Relaxed structures from a DFT study of one impact of a neutral 25 eV Ar atom on initially bare Si(100), with buckled dimers (p(2×2)), after adding 13.5 F per nm²; incident along the normal, aimed at a point 0.1 Å from the middle of the widest gap between the top atoms, on a line that passes 1.44 Å from F 0.5 Å below the top and 0.89 Å from Si 3.5 Å below the top

They can include metastable forms, forms that only their symmetry keeps from distorting, and reference structures, such as a clean host or a free molecule. Many lattices were held, and may come from another functional. Learned potentials proposed many of the starting structures, and made any amorphous part.

A slab after an impact (30 F, 32 H and 111 Si atoms), relaxed in r2SCAN with the first 64 atoms held:
173
Lattice="10.8715 10.8715 0 -10.8715 10.8715 0 0 0 24.9" pbc="T T F"
H -1.903 3.509 2
H 3.515 3.532 2.007
H -0.791 4.621 2
H 4.622 4.638 2.007
H -4.622 6.233 2.007
H 0.791 6.251 2
H -3.515 7.339 2.007
H 1.903 7.362 2
H -7.338 8.945 2
H 3.533 8.945 2
H -1.92 8.968 2.007
H 8.951 8.968 2.007
H -6.227 10.056 2
H -0.814 10.074 2.007
H 4.644 10.056 2
H 10.057 10.074 2.007
H -10.057 11.669 2.007
H -4.644 11.687 2
H 0.814 11.669 2.007
H 6.227 11.687 2
H -8.951 12.775 2.007
H -3.533 12.798 2
H 1.92 12.775 2.007
H 7.338 12.798 2
H -1.903 14.381 2
H 3.515 14.404 2.007
H -0.791 15.492 2
H 4.621 15.51 2.007
H -4.622 17.105 2.007
H 0.791 17.123 2
H -3.515 18.211 2.007
H 1.903 18.234 2
Si 0 0 2.928
Si -2.718 2.718 2.928
Si 2.718 2.718 2.928
Si -5.436 5.436 2.928
Si 0 5.436 2.928
Si 5.436 5.436 2.928
Si -8.154 8.154 2.928
Si -2.718 8.154 2.928
Si 2.718 8.154 2.928
Si 8.154 8.154 2.928
Si -5.436 10.872 2.928
Si 0 10.872 2.928
Si 5.436 10.872 2.928
Si -2.718 13.589 2.928
Si 2.718 13.589 2.928
Si 0 16.307 2.928
Si -1.359 1.359 4.287
Si -4.077 4.077 4.287
Si 1.359 4.077 4.287
Si -6.795 6.795 4.287
Si -1.359 6.795 4.287
Si 4.077 6.795 4.287
Si -9.513 9.513 4.287
Si -4.077 9.513 4.287
Si 1.359 9.513 4.287
Si 6.795 9.513 4.287
Si -6.795 12.231 4.287
Si -1.359 12.231 4.287
Si 4.077 12.231 4.287
Si -4.077 14.948 4.287
Si 1.359 14.948 4.287
Si -1.359 17.666 4.287
Si -0.016 2.74 5.637
Si 2.715 5.446 5.634
Si 0.009 8.15 5.562
Si -2.717 10.871 5.626
Si 8.15 10.872 5.632
Si -5.426 13.58 5.585
Si -0.014 13.6 5.643
Si 5.446 13.578 5.587
Si 2.717 16.31 5.629
Si 0.016 19.012 5.562
Si -2.72 5.439 5.702
Si -5.451 8.155 5.658
Si 5.418 8.153 5.665
Si -8.142 10.876 5.696
Si 2.726 10.871 5.701
Si -2.719 16.306 5.701
Si 1.324 6.834 6.941
Si -1.323 9.482 6.896
Si -6.753 14.943 6.918
Si 4.108 14.931 6.917
Si 1.329 17.688 6.941
Si -1.314 20.352 6.888
Si 1.342 1.418 7.002
Si -4.088 12.247 6.954
Si 6.772 12.245 6.969
Si 1.327 12.262 7.018
Si -1.325 4.071 7.076
Si -4.113 6.813 7.052
Si 6.769 6.814 7.054
Si -6.784 9.481 7.087
Si 4.085 9.478 7.1
Si -1.334 14.932 7.076
Si 2.756 2.784 8.306
Si -2.653 8.181 8.301
Si -0.038 10.836 8.299
Si 10.849 10.861 8.26
Si 2.746 13.632 8.299
Si -2.638 19.049 8.301
Si 0.071 5.484 8.387
Si 2.624 8.112 8.41
Si -5.351 10.87 8.379
Si 5.505 10.864 8.407
Si -2.733 13.535 8.383
Si 8.144 13.543 8.373
Si -5.465 16.253 8.374
Si 0.073 16.327 8.384
Si 5.391 16.255 8.367
Si 2.63 18.989 8.396
Si 7.405 9.995 9.549
Si 9.108 11.742 9.542
Si 1.913 4.589 9.592
Si 3.606 6.309 9.603
Si -3.477 9.999 9.554
Si -1.773 11.752 9.583
Si -6.802 12.216 9.601
Si 4.024 12.192 9.629
Si 1.887 15.411 9.591
Si 3.559 17.164 9.573
Si -1.351 6.813 9.73
Si -4.095 14.876 9.748
Si 6.773 14.88 9.723
Si -1.322 17.675 9.723
Si 1.2 20.372 9.706
Si 1.179 9.463 9.763
Si -8.411 11.095 10.843
Si -3.025 5.698 10.919
Si 2.332 11.156 10.862
F 1.245 12.36 10.876
Si -2.984 16.556 10.921
Si -5.575 13.574 11.02
Si 5.268 13.598 10.97
F 1.473 1.477 11.086
F -4.156 6.834 11.079
F 6.755 6.833 11.056
Si -0.567 8.543 11.113
F 3.877 17.602 11.085
Si -0.521 19.439 11.052
F -0.412 3.415 11.288
F 4.724 8.745 11.292
Si 4.006 7.359 11.648
Si 0.923 4.211 11.653
Si -2.661 9.667 11.712
Si 8.253 9.655 11.696
F -0.379 14.53 11.656
F 4.345 14.688 11.694
F -6.479 14.608 11.849
Si 1.115 15.078 11.77
Si 9.179 11.752 11.933
Si -1.716 11.751 11.992
F -4.92 12.557 12.065
F 5.874 12.649 12.096
F 0.449 5.604 12.239
F 2.589 7.754 12.242
F -7.877 10.605 12.258
F -2.588 5.288 12.392
F 2.708 10.857 12.377
F -2.582 16.182 12.412
F 8.412 13.03 12.479
F 1 16.502 12.455
F 0.131 19.115 12.482
F -0.037 8.183 12.585
F -2.433 13.011 12.64
F -0.359 0.797 12.805
F 1.656 3.498 12.847
F 4.77 6.653 12.83
F 7.63 8.73 12.848
F -0.36 11.614 12.823
F 1.892 14.153 12.787
F -3.318 8.765 12.859

A free molecule (2 F and 1 Si atoms), relaxed in r2SCAN:
3
pbc="F F F"
F 1.169 0.533 0.066
Si -0.11 -0.265 0.617
F -1.059 -0.268 -0.683
